Relaxed structures from a DFT study of Mo on S's site beside a vacancy of S in the same plane in free-standing monolayer 2H-MoS2

They can include metastable forms and reference structures, such as a clean host or a free molecule. Learned potentials proposed many of the starting structures, and made any amorphous part.

A slab (Mo37S70, charge +2, net moment 2 μB), relaxed in r2SCAN+rVV10:
107
Lattice="19.0338 0 0 -9.5169 16.4837 0 0 0 19" pbc="T T F"
S -0.006 1.78 7.709
S 15.816 1.826 7.848
S 7.846 15.485 7.827
S 3.16 1.855 7.914
S -1.55 4.649 7.912
S 1.597 4.574 7.85
S 4.785 4.587 7.933
S 0.007 7.321 7.908
S 3.202 7.34 7.907
S -7.851 15.529 7.867
S 4.715 15.556 7.942
S 9.522 1.85 8.032
S 6.34 1.85 8.011
S 12.7 1.872 8.01
S 7.946 4.585 8.023
S 11.113 4.592 8.041
S 14.27 4.608 7.975
S -3.199 7.322 7.972
S 6.366 7.324 7.997
S 9.532 7.322 8.034
S 12.692 7.324 8.043
S -4.762 10.067 8.034
S -1.595 10.059 8.008
S 1.584 10.08 7.974
S 4.766 10.069 7.979
S 7.945 10.059 8.005
S 11.118 10.061 8.029
S -6.34 12.81 8.015
S -3.176 12.819 8.024
S -0.01 12.826 8.006
S 3.16 12.817 7.982
S 6.341 12.786 7.964
S 9.533 12.793 7.971
S -4.74 15.574 7.995
S -1.586 15.58 8.022
S 1.574 15.583 8.006
Mo -1.519 2.694 9.267
Mo 9.473 16.439 9.265
Mo 15.865 0.003 9.431
Mo 1.396 2.737 9.361
Mo 0.094 5.449 9.419
Mo 3.16 5.513 9.416
Mo 3.144 0.048 9.487
Mo 12.706 0.013 9.54
Mo 4.702 2.783 9.519
Mo 14.35 2.779 9.523
Mo -3.151 5.487 9.485
Mo -1.568 8.18 9.527
Mo 1.59 8.207 9.49
Mo 4.754 8.234 9.529
Mo 0.004 10.976 9.549
Mo 3.176 10.979 9.536
Mo 6.345 10.98 9.544
Mo 4.765 13.736 9.519
Mo 7.939 13.726 9.493
Mo -7.949 13.767 9.526
Mo 6.331 0.02 9.565
Mo 9.518 0.012 9.578
Mo 7.92 2.761 9.581
Mo 11.119 2.76 9.589
Mo 6.331 5.497 9.551
Mo 9.521 5.498 9.596
Mo 12.712 5.493 9.597
Mo -4.745 8.232 9.591
Mo 7.934 8.24 9.572
Mo 11.109 8.241 9.598
Mo -6.345 10.994 9.589
Mo -3.17 10.98 9.579
Mo 9.521 10.989 9.564
Mo -1.589 13.741 9.574
Mo 1.589 13.739 9.553
Mo -4.77 13.753 9.568
S 16.095 1.825 11.049
S 2.982 1.935 10.993
S 0.047 7.197 11.028
S 3.137 7.263 11.043
S 7.951 15.639 11.009
S -8.025 15.738 11.009
S 9.516 1.84 11.138
S 12.762 1.848 11.096
S 6.283 1.863 11.107
S -0.015 3.735 11.136
S 4.655 4.6 11.052
S 7.904 4.587 11.135
S 14.38 4.57 11.09
S -3.117 7.254 11.087
S 6.323 7.324 11.108
S 9.51 7.33 11.15
S -1.565 10.022 11.101
S 1.592 10.03 11.078
S -4.748 10.074 11.143
S 4.751 10.059 11.095
S 7.924 10.08 11.119
S 11.098 10.085 11.143
S -3.179 12.828 11.128
S 0.009 12.81 11.113
S 3.188 12.818 11.091
S 6.357 12.831 11.073
S 9.511 12.848 11.084
S -6.376 12.864 11.116
S -4.81 15.618 11.09
S -1.597 15.581 11.127
S 1.609 15.576 11.111
S 4.801 15.586 11.051
S 11.117 4.58 11.152
S 12.704 7.325 11.152
Mo -0.498 1.439 11.291

A slab (Mo37S70, charge +2), relaxed in r2SCAN+rVV10:
107
Lattice="19.0338 0 0 -9.5169 16.4837 0 0 0 19" pbc="T T F"
S 0.018 1.778 7.709
S -1.62 4.674 7.793
S 3.218 1.788 7.939
S 15.752 1.76 7.874
S 1.572 4.628 7.96
S 14.215 4.6 7.981
S -3.231 7.342 7.982
S 0.015 7.315 8.026
S -7.919 15.519 7.98
S -4.722 15.528 8.034
S 7.913 15.538 8.036
S 6.346 1.833 8.088
S 9.504 1.83 8.121
S 12.662 1.833 8.087
S 4.716 4.6 8.115
S 7.891 4.582 8.146
S 11.057 4.578 8.114
S 9.467 7.319 8.148
S 12.632 7.326 8.088
S 1.598 10.042 8.138
S -4.788 10.068 8.078
S -1.585 10.071 8.072
S 11.059 10.059 8.119
S -6.362 12.791 8.072
S -3.164 12.799 8.079
S 0.016 12.801 8.117
S 9.478 12.793 8.104
S 4.742 15.529 8.104
S -1.568 15.554 8.097
S 1.59 15.552 8.122
S 3.173 7.282 8.155
S 6.309 7.315 8.177
S 4.748 10.041 8.183
S 7.894 10.053 8.166
S 3.179 12.789 8.154
S 6.34 12.796 8.152
Mo -1.555 2.768 9.174
Mo 1.5 2.704 9.353
Mo 0.025 0.095 9.472
Mo 14.336 2.775 9.548
Mo -0.103 5.395 9.465
Mo 15.865 5.475 9.455
Mo -6.358 16.455 9.531
Mo 15.891 0.036 9.573
Mo 4.703 2.73 9.606
Mo 12.684 5.489 9.632
Mo -1.609 8.187 9.57
Mo 14.255 8.222 9.616
Mo -3.185 10.963 9.631
Mo 12.669 10.978 9.649
Mo -4.767 13.718 9.617
Mo 11.082 13.738 9.609
Mo -3.183 16.469 9.627
Mo 12.705 0.008 9.657
Mo 7.906 2.736 9.678
Mo 11.101 2.748 9.667
Mo 3.087 5.419 9.666
Mo 6.297 5.473 9.715
Mo 9.491 5.485 9.698
Mo 1.55 8.18 9.671
Mo 4.726 8.205 9.743
Mo 7.901 8.227 9.729
Mo 11.076 8.232 9.679
Mo -0.01 10.956 9.664
Mo 3.159 10.962 9.721
Mo 6.332 10.981 9.732
Mo 9.496 10.985 9.693
Mo -1.59 13.717 9.653
Mo 1.588 13.724 9.689
Mo 4.766 13.736 9.699
Mo 7.941 13.765 9.667
Mo 0.001 16.476 9.67
S 3.003 1.804 11.045
S 16.132 1.973 11.05
S 14.385 4.577 11.092
S -3.157 7.223 11.092
S -0.094 7.162 11.108
S -7.964 15.644 11.092
S -4.801 15.566 11.144
S 6.277 1.81 11.191
S 9.513 1.823 11.227
S 12.77 1.87 11.171
Mo -0.315 2.227 11.165
S 1.1 4.249 11.203
S 4.665 4.507 11.215
S 11.12 4.572 11.221
S 3.091 7.233 11.243
S 12.695 7.309 11.198
S -4.766 10.047 11.187
S -1.613 9.999 11.175
S 1.542 10.016 11.241
S 11.101 10.072 11.232
S -6.363 12.834 11.181
S -3.192 12.798 11.189
S -0.019 12.795 11.223
S 9.526 12.854 11.216
S -1.607 15.556 11.204
S 1.6 15.577 11.227
S 4.814 15.624 11.193
S 8.006 15.732 11.151
S 7.903 4.551 11.253
S 6.314 7.291 11.291
S 9.51 7.311 11.263
S 4.735 10.056 11.289
S 7.927 10.072 11.278
S 3.169 12.82 11.259
S 6.367 12.857 11.257

A slab (Mo37S70, charge +2, net moment 4 μB), relaxed in r2SCAN+rVV10:
107
Lattice="19.0338 0 0 -9.5169 16.4837 0 0 0 19" pbc="T T F"
S -0.018 1.781 7.669
S 15.833 1.836 7.82
S 3.185 1.85 7.843
S -7.842 15.507 7.8
S 7.836 15.501 7.796
S 6.366 1.835 7.941
S 12.684 1.85 7.946
S -1.581 4.599 7.868
S 1.586 4.592 7.851
S 4.799 4.582 7.875
S 14.272 4.614 7.919
S -3.194 7.31 7.935
S 0.001 7.295 7.898
S 3.19 7.373 7.883
S 6.343 12.801 7.948
S 9.521 12.801 7.938
S -4.727 15.552 7.924
S 4.712 15.553 7.911
S 9.523 1.838 7.97
S 7.953 4.591 7.965
S 11.113 4.593 7.978
S 6.365 7.338 7.959
S 9.529 7.332 7.989
S 12.691 7.332 7.992
S -1.59 10.047 7.977
S -4.76 10.06 7.991
S 1.582 10.068 7.96
S 4.766 10.083 7.963
S 7.94 10.075 7.977
S 11.111 10.068 7.99
S -6.342 12.799 7.967
S -3.169 12.8 7.976
S -0.006 12.807 7.974
S 3.163 12.812 7.961
S -1.577 15.56 7.966
S 1.573 15.563 7.96
Mo 9.51 16.442 9.199
Mo -1.488 2.697 9.286
Mo 1.416 2.71 9.288
Mo 3.162 0.04 9.408
Mo 15.854 0.023 9.399
Mo 4.743 2.762 9.448
Mo 0.016 5.393 9.397
Mo 3.192 5.536 9.361
Mo 6.334 0.005 9.499
Mo 9.52 0.002 9.524
Mo 12.691 0.009 9.495
Mo 7.927 2.762 9.517
Mo 11.113 2.754 9.524
Mo 14.32 2.769 9.461
Mo -3.152 5.477 9.451
Mo 6.331 5.492 9.496
Mo 9.527 5.497 9.539
Mo 12.706 5.496 9.537
Mo -4.747 8.225 9.547
Mo -1.575 8.173 9.498
Mo 1.584 8.196 9.48
Mo 4.763 8.239 9.502
Mo 7.934 8.249 9.535
Mo -6.344 10.99 9.546
Mo -3.171 10.969 9.54
Mo 0.002 10.965 9.525
Mo 3.171 10.981 9.519
Mo 6.347 10.993 9.526
Mo 9.522 10.998 9.533
Mo -4.763 13.742 9.512
Mo -1.589 13.732 9.53
Mo 1.584 13.731 9.522
Mo 4.764 13.742 9.498
Mo 7.943 13.753 9.47
Mo 11.084 13.76 9.479
Mo 11.107 8.244 9.552
S 3.006 1.926 10.926
S 16.013 1.888 10.938
S 7.976 15.724 10.95
S 6.301 1.848 11.039
S 12.742 1.847 11.044
S 4.671 4.581 10.996
S 14.357 4.561 11.033
S 0.021 7.159 10.997
S 3.146 7.259 11.017
S -4.805 15.611 11.024
S 4.792 15.602 11.017
S -7.998 15.746 10.956
S 9.517 1.837 11.076
S -0.002 3.671 11.125
S 7.91 4.585 11.074
S 11.118 4.574 11.091
S -3.127 7.246 11.052
S 6.331 7.318 11.067
S 9.513 7.326 11.1
S 12.7 7.319 11.103
S -1.574 10.013 11.072
S 1.586 10.025 11.061
S -4.751 10.065 11.101
S 4.755 10.063 11.073
S 7.93 10.085 11.09
S 11.102 10.085 11.104
S -3.182 12.822 11.082
S 0.001 12.805 11.08
S 3.183 12.823 11.069
S -6.37 12.861 11.065
S 6.365 12.855 11.053
S 9.513 12.863 11.053
S -1.6 15.577 11.073
S 1.6 15.574 11.07
Mo -0.051 1.342 11.331

A slab (Mo37S70, net moment 2 μB), relaxed in r2SCAN+rVV10:
107
Lattice="19.0338 0 0 -9.5169 16.4837 0 0 0 19" pbc="T T F"
S 0.023 1.792 7.741
S -1.595 4.669 7.767
S 3.233 1.797 7.936
S 15.779 1.777 7.879
S 1.595 4.657 7.921
S -3.203 7.376 7.948
S 14.237 4.58 7.973
S 0.024 7.348 7.986
S -1.574 10.106 8.045
S -7.922 15.545 7.991
S 7.927 15.542 8.007
S -4.72 15.55 8.038
S 6.364 1.842 8.085
S 9.526 1.84 8.121
S 12.691 1.841 8.089
S 4.744 4.601 8.095
S 7.918 4.586 8.135
S 11.084 4.578 8.106
S 3.185 7.308 8.118
S 6.331 7.321 8.149
S 9.494 7.321 8.131
S 12.659 7.327 8.07
S -4.773 10.092 8.058
S 1.605 10.067 8.105
S 4.758 10.055 8.147
S 7.915 10.059 8.137
S 11.085 10.068 8.101
S -6.349 12.816 8.066
S -3.157 12.828 8.071
S 0.022 12.828 8.101
S 3.181 12.808 8.127
S 6.342 12.803 8.114
S 9.506 12.801 8.081
S 4.75 15.546 8.081
S -1.56 15.575 8.096
S 1.599 15.571 8.114
Mo -1.529 2.798 9.2
Mo 1.515 2.755 9.338
Mo -0.082 5.438 9.431
Mo -3.139 5.503 9.41
Mo 0.002 0.087 9.479
Mo -1.595 8.223 9.539
Mo -6.353 16.475 9.538
Mo 6.344 0.001 9.628
Mo 12.72 0.014 9.649
Mo 15.909 0.024 9.556
Mo 4.723 2.745 9.596
Mo 14.362 2.775 9.556
Mo 3.109 5.449 9.631
Mo 12.714 5.491 9.613
Mo -4.755 8.238 9.585
Mo 1.566 8.205 9.633
Mo -6.347 10.994 9.633
Mo -3.172 10.987 9.613
Mo 0.001 10.98 9.639
Mo -4.757 13.738 9.615
Mo -1.58 13.737 9.645
Mo -7.941 13.755 9.603
Mo 7.946 13.757 9.628
Mo 9.53 0.005 9.668
Mo 7.926 2.746 9.673
Mo 11.127 2.756 9.665
Mo 6.317 5.484 9.691
Mo 9.517 5.492 9.685
Mo 4.74 8.221 9.704
Mo 7.921 8.235 9.701
Mo 11.102 8.239 9.659
Mo 3.169 10.977 9.687
Mo 6.344 10.988 9.694
Mo 9.514 10.992 9.666
Mo 1.598 13.739 9.672
Mo 4.773 13.743 9.667
S 3.005 1.836 11.031
S 16.184 1.949 11.035
S 1.233 4.376 11.112
S 14.433 4.592 11.082
S -3.129 7.239 11.069
S -0.085 7.196 11.077
S -1.597 10.023 11.149
S -4.794 15.584 11.148
S -7.975 15.667 11.095
S 8.003 15.684 11.117
S 6.291 1.828 11.186
S 9.533 1.836 11.224
S 12.794 1.871 11.169
Mo -0.252 2.378 11.224
S 4.682 4.532 11.197
S 7.92 4.567 11.239
S 11.152 4.586 11.213
S 3.107 7.262 11.213
S 9.532 7.324 11.24
S 12.729 7.317 11.175
S 1.556 10.032 11.208
S -4.746 10.055 11.167
S 7.939 10.082 11.245
S 11.118 10.08 11.21
S -6.355 12.847 11.172
S -3.18 12.813 11.18
S -0.005 12.809 11.207
S 3.183 12.827 11.231
S 6.373 12.857 11.221
S 9.529 12.858 11.191
S -1.596 15.57 11.202
S 1.615 15.584 11.219
S 4.83 15.621 11.174
S 6.327 7.307 11.259
S 4.748 10.066 11.252

A slab (Mo37S70), relaxed in r2SCAN+rVV10:
107
Lattice="19.0338 0 0 -9.5169 16.4837 0 0 0 19" pbc="T T F"
S 0.065 1.769 7.724
S -1.608 4.68 7.798
S 15.745 1.772 7.856
S 3.251 1.785 7.958
S 1.546 4.633 7.984
S 14.243 4.604 7.993
S -3.218 7.381 7.975
S 0.017 7.352 8.012
S -7.917 15.543 8.019
S 7.934 15.534 8.008
S 6.371 1.84 8.101
S 9.525 1.843 8.13
S 12.684 1.851 8.089
S 4.733 4.601 8.111
S 11.082 4.587 8.119
S 3.171 7.298 8.141
S 12.655 7.336 8.096
S -4.779 10.094 8.087
S -1.581 10.112 8.065
S 1.599 10.059 8.126
S 11.083 10.071 8.128
S -6.351 12.817 8.093
S -3.16 12.828 8.093
S 0.019 12.827 8.115
S 3.177 12.801 8.136
S 6.344 12.797 8.126
S 9.51 12.8 8.103
S -4.715 15.546 8.058
S 4.741 15.538 8.074
S -1.56 15.573 8.11
S 1.595 15.571 8.119
S 7.915 4.59 8.151
S 6.325 7.321 8.168
S 9.491 7.326 8.152
S 4.753 10.049 8.163
S 7.914 10.059 8.157
Mo -1.52 2.749 9.157
Mo 1.533 2.699 9.382
Mo -3.119 5.533 9.44
Mo 15.904 0.016 9.543
Mo -0.003 0.101 9.485
Mo 14.357 2.788 9.549
Mo -0.162 5.497 9.488
Mo 6.349 -0.001 9.646
Mo 12.72 0.018 9.646
Mo 4.733 2.742 9.613
Mo 3.096 5.437 9.645
Mo 12.708 5.498 9.631
Mo -4.76 8.243 9.617
Mo -1.601 8.234 9.564
Mo -3.176 10.991 9.638
Mo -4.756 13.739 9.639
Mo -7.942 13.757 9.629
Mo 7.946 13.759 9.64
Mo -6.337 16.476 9.562
Mo 9.532 0.008 9.678
Mo 7.93 2.748 9.687
Mo 11.125 2.76 9.673
Mo 6.311 5.482 9.707
Mo 9.514 5.494 9.702
Mo 1.555 8.201 9.659
Mo 4.732 8.216 9.722
Mo 7.916 8.235 9.722
Mo 11.097 8.242 9.685
Mo -6.351 10.997 9.662
Mo -0.002 10.983 9.658
Mo 3.165 10.974 9.702
Mo 6.339 10.986 9.71
Mo 9.51 10.993 9.69
Mo -1.578 13.738 9.662
Mo 1.598 13.74 9.681
Mo 4.77 13.742 9.671
S 16.181 1.944 11.014
S 3.045 1.827 11.063
Mo -0.294 2.464 11.145
S 14.438 4.602 11.093
S -0.111 7.227 11.138
S -3.123 7.253 11.11
S -7.979 15.68 11.11
S 7.99 15.694 11.119
S 6.302 1.828 11.203
S 9.538 1.838 11.235
S 12.8 1.877 11.167
S 1.203 4.391 11.152
S 4.676 4.529 11.215
S 11.149 4.584 11.229
S 3.1 7.25 11.232
S 12.721 7.315 11.202
S -1.6 10.034 11.172
S 1.553 10.033 11.228
S -4.749 10.06 11.196
S 11.112 10.082 11.237
S -3.177 12.818 11.202
S -0.001 12.814 11.222
S 3.182 12.83 11.24
S -6.356 12.852 11.2
S 6.368 12.86 11.23
S 9.523 12.863 11.212
S -4.784 15.583 11.172
S -1.588 15.572 11.217
S 1.621 15.589 11.223
S 4.83 15.624 11.169
S 7.917 4.568 11.254
S 6.319 7.304 11.276
S 9.525 7.323 11.262
S 4.742 10.064 11.268
S 7.931 10.082 11.266

A slab (Mo37S70, net moment 2 μB), relaxed in r2SCAN+rVV10:
107
Lattice="19.0338 0 0 -9.5169 16.4837 0 0 0 19" pbc="T T F"
S -0.002 1.806 7.685
S 15.843 1.849 7.836
S 3.187 1.851 7.837
S -1.575 4.599 7.838
S 1.583 4.595 7.827
S -7.841 15.517 7.796
S 7.838 15.515 7.795
S 6.354 1.841 7.943
S 12.678 1.841 7.944
S 4.796 4.584 7.877
S 14.238 4.584 7.878
S 0 7.297 7.898
S -3.182 7.355 7.891
S 3.183 7.356 7.886
S 9.516 12.811 7.935
S -4.721 15.56 7.92
S 4.717 15.559 7.918
S 9.516 1.834 7.969
S 7.941 4.584 7.964
S 11.092 4.584 7.965
S 6.353 7.334 7.961
S 9.517 7.33 7.978
S 12.681 7.333 7.963
S -4.76 10.079 7.968
S -1.583 10.061 7.966
S 1.582 10.064 7.964
S 4.76 10.08 7.966
S 7.93 10.075 7.976
S 11.103 10.075 7.977
S -6.341 12.807 7.955
S -3.166 12.812 7.97
S -0.001 12.813 7.976
S 3.163 12.812 7.968
S 6.34 12.807 7.954
S -1.576 15.564 7.966
S 1.573 15.564 7.966
Mo 9.514 16.457 9.199
Mo -1.471 2.723 9.304
Mo 1.464 2.73 9.302
Mo 3.168 0.035 9.407
Mo 15.862 0.034 9.405
Mo 0.014 5.359 9.382
Mo 3.181 5.497 9.367
Mo 15.848 5.492 9.371
Mo 6.341 0.01 9.499
Mo 9.516 0.004 9.526
Mo 12.69 0.009 9.499
Mo 4.726 2.771 9.454
Mo 7.924 2.753 9.517
Mo 11.108 2.753 9.517
Mo 14.306 2.77 9.455
Mo 6.333 5.492 9.499
Mo 9.516 5.497 9.53
Mo 12.7 5.491 9.501
Mo -4.748 8.234 9.505
Mo -1.581 8.188 9.482
Mo 1.581 8.19 9.479
Mo 4.748 8.235 9.502
Mo 7.929 8.245 9.53
Mo 11.104 8.245 9.531
Mo -6.344 10.995 9.528
Mo -3.17 10.977 9.525
Mo -0.001 10.971 9.524
Mo 3.169 10.978 9.523
Mo 6.343 10.995 9.527
Mo 9.516 11.003 9.524
Mo -4.764 13.748 9.504
Mo -1.587 13.734 9.528
Mo 1.585 13.734 9.527
Mo 4.762 13.747 9.502
Mo -7.944 13.764 9.47
Mo 7.942 13.763 9.47
S 3.016 1.911 10.936
S 16.013 1.905 10.939
S -7.992 15.74 10.946
S 7.988 15.736 10.946
S 12.737 1.85 11.042
S 6.295 1.851 11.042
S 4.668 4.578 11.005
S 14.362 4.575 11.011
S 0.004 7.148 10.978
S -3.138 7.237 11.017
S 3.136 7.24 11.015
S 9.516 12.868 11.045
S -4.799 15.611 11.021
S 4.796 15.61 11.02
S 9.516 1.84 11.077
S -0.003 3.711 11.14
S 7.909 4.58 11.074
S 11.122 4.58 11.075
S 6.325 7.316 11.066
S 9.516 7.327 11.089
S 12.708 7.315 11.067
S -1.579 10.018 11.062
S 1.58 10.019 11.06
S -4.752 10.059 11.078
S 4.751 10.058 11.075
S 7.929 10.084 11.084
S 11.103 10.084 11.085
S -3.185 12.822 11.074
S -0.001 12.808 11.082
S 3.183 12.822 11.073
S -6.368 12.86 11.055
S 6.366 12.859 11.053
S -1.6 15.578 11.074
S 1.598 15.577 11.073
Mo -0.013 1.386 11.315

A slab (Mo37S70, net moment 4 μB), relaxed in r2SCAN+rVV10:
107
Lattice="19.0338 0 0 -9.5169 16.4837 0 0 0 19" pbc="T T F"
S 0 1.81 7.688
S 3.191 1.848 7.833
S 15.843 1.849 7.833
S -1.582 4.598 7.831
S 1.584 4.596 7.831
S -7.839 15.518 7.794
S 7.84 15.518 7.793
S 6.356 1.839 7.939
S 12.679 1.839 7.94
S 4.803 4.582 7.869
S 14.233 4.581 7.87
S 0.001 7.295 7.895
S -3.183 7.358 7.882
S 3.185 7.359 7.881
S 6.341 12.808 7.95
S 9.518 12.813 7.931
S -4.718 15.559 7.917
S 4.719 15.56 7.916
S 9.518 1.833 7.965
S 7.944 4.583 7.958
S 11.092 4.583 7.959
S 6.355 7.335 7.956
S 9.518 7.331 7.973
S 12.681 7.335 7.957
S -4.76 10.081 7.963
S -1.582 10.062 7.961
S 1.583 10.063 7.961
S 4.762 10.081 7.962
S 7.932 10.076 7.972
S 11.104 10.076 7.972
S -6.34 12.809 7.951
S -3.164 12.812 7.966
S 0 12.813 7.973
S 3.165 12.812 7.965
S -1.573 15.563 7.963
S 1.575 15.563 7.963
Mo 9.517 16.458 9.198
Mo -1.473 2.73 9.302
Mo 1.473 2.728 9.303
Mo 3.172 0.035 9.404
Mo 15.863 0.035 9.403
Mo 4.728 2.77 9.449
Mo 0.001 5.355 9.377
Mo 3.194 5.495 9.359
Mo 15.842 5.495 9.36
Mo 6.344 0.009 9.496
Mo 9.518 0.004 9.523
Mo 12.691 0.009 9.496
Mo 7.926 2.753 9.513
Mo 11.11 2.753 9.513
Mo 14.307 2.77 9.451
Mo 6.337 5.491 9.493
Mo 9.518 5.497 9.525
Mo 12.699 5.491 9.495
Mo -4.748 8.236 9.499
Mo -1.579 8.189 9.476
Mo 1.581 8.189 9.476
Mo 4.75 8.236 9.497
Mo 7.931 8.245 9.525
Mo 11.105 8.245 9.526
Mo -6.343 10.996 9.524
Mo -3.169 10.978 9.521
Mo 0.001 10.971 9.52
Mo 3.171 10.978 9.52
Mo 6.345 10.995 9.523
Mo 9.518 11.004 9.52
Mo -4.762 13.747 9.501
Mo -1.586 13.734 9.525
Mo 1.587 13.734 9.525
Mo 4.764 13.747 9.5
Mo -7.942 13.765 9.467
Mo 7.942 13.764 9.466
S 3.023 1.908 10.936
S 16.015 1.908 10.937
S -7.988 15.739 10.944
S 7.988 15.736 10.943
S 12.738 1.85 11.039
S 6.297 1.85 11.038
S 4.674 4.577 11.002
S 14.361 4.576 11.003
S 0.001 7.148 10.972
S -3.136 7.237 11.009
S 3.138 7.237 11.008
S 9.517 12.868 11.042
S -4.796 15.61 11.018
S 4.798 15.61 11.018
S 9.517 1.84 11.073
S 0.001 3.712 11.132
S 7.912 4.581 11.069
S 11.123 4.58 11.07
S 6.326 7.316 11.06
S 9.518 7.327 11.084
S 12.709 7.316 11.061
S -1.579 10.018 11.057
S 1.581 10.018 11.056
S -4.751 10.059 11.073
S 4.753 10.059 11.072
S 7.931 10.084 11.08
S 11.104 10.084 11.08
S -3.183 12.822 11.071
S 0.001 12.807 11.079
S 3.185 12.822 11.07
S -6.366 12.86 11.051
S 6.367 12.859 11.05
S -1.598 15.577 11.071
S 1.599 15.577 11.071
Mo -0.004 1.382 11.312

A slab (Mo37S70, charge +1, net moment 1 μB), relaxed in r2SCAN+rVV10:
107
Lattice="19.0338 0 0 -9.5169 16.4837 0 0 0 19" pbc="T T F"
S 0.04 1.79 7.724
S -1.604 4.681 7.8
S 3.24 1.795 7.949
S 15.765 1.776 7.869
S 1.578 4.645 7.957
S 14.238 4.604 7.987
S 0.023 7.34 8.014
S -3.216 7.364 7.979
S -7.92 15.546 8.006
S -4.716 15.545 8.047
S 7.931 15.546 8.021
S 6.367 1.843 8.091
S 9.524 1.843 8.122
S 12.684 1.848 8.087
S 4.737 4.608 8.107
S 7.914 4.593 8.143
S 11.08 4.589 8.113
S 3.182 7.302 8.139
S 9.49 7.33 8.145
S 12.654 7.337 8.089
S -4.777 10.088 8.081
S -1.577 10.094 8.067
S 1.605 10.06 8.124
S 11.08 10.074 8.12
S -6.352 12.815 8.083
S -3.157 12.82 8.085
S 0.022 12.821 8.112
S 3.184 12.804 8.139
S 6.348 12.806 8.132
S 9.504 12.806 8.1
S 4.749 15.543 8.084
S -1.559 15.57 8.101
S 1.599 15.569 8.117
S 6.329 7.327 8.164
S 4.759 10.055 8.165
S 7.914 10.065 8.155
Mo -1.534 2.772 9.179
Mo 1.525 2.724 9.364
Mo 0.005 0.114 9.484
Mo -0.1 5.444 9.468
Mo -3.141 5.505 9.451
Mo -6.344 16.475 9.548
Mo 6.347 0.001 9.634
Mo 12.72 0.019 9.649
Mo 15.905 0.031 9.557
Mo 4.728 2.745 9.606
Mo 14.355 2.786 9.552
Mo 12.705 5.5 9.63
Mo -1.597 8.212 9.566
Mo 14.273 8.239 9.615
Mo -3.174 10.983 9.633
Mo -4.756 13.737 9.628
Mo -7.942 13.759 9.62
Mo 7.949 13.768 9.648
Mo 9.532 0.007 9.671
Mo 7.927 2.75 9.678
Mo 11.123 2.761 9.667
Mo 3.102 5.44 9.651
Mo 6.315 5.487 9.703
Mo 9.512 5.498 9.695
Mo 1.564 8.201 9.657
Mo 4.739 8.221 9.723
Mo 7.918 8.239 9.718
Mo 11.096 8.245 9.678
Mo 0.001 10.975 9.657
Mo 3.17 10.976 9.704
Mo 6.344 10.992 9.713
Mo 9.511 10.998 9.687
Mo 12.683 10.996 9.654
Mo -1.578 13.734 9.655
Mo 1.599 13.739 9.68
Mo 4.775 13.747 9.679
S 3.032 1.829 11.05
S 16.17 1.962 11.036
S 14.414 4.593 11.096
S -3.136 7.244 11.101
S -0.085 7.199 11.112
S -7.971 15.677 11.103
S 7.998 15.71 11.131
S 6.299 1.828 11.194
S 9.533 1.838 11.227
S 12.792 1.878 11.169
Mo -0.27 2.379 11.182
S 1.212 4.357 11.164
S 4.684 4.53 11.21
S 7.919 4.568 11.248
S 11.142 4.586 11.222
S 3.109 7.256 11.232
S 12.716 7.32 11.198
S -1.598 10.021 11.171
S 1.557 10.033 11.228
S -4.751 10.06 11.19
S 11.113 10.085 11.231
S -3.178 12.814 11.194
S -0.002 12.81 11.218
S 3.183 12.831 11.243
S -6.354 12.852 11.19
S 6.373 12.864 11.237
S 9.529 12.866 11.211
S -4.787 15.583 11.158
S -1.591 15.571 11.208
S 1.617 15.589 11.222
S 4.828 15.629 11.179
S 6.326 7.307 11.276
S 9.526 7.325 11.257
S 4.748 10.068 11.27
S 7.936 10.085 11.265
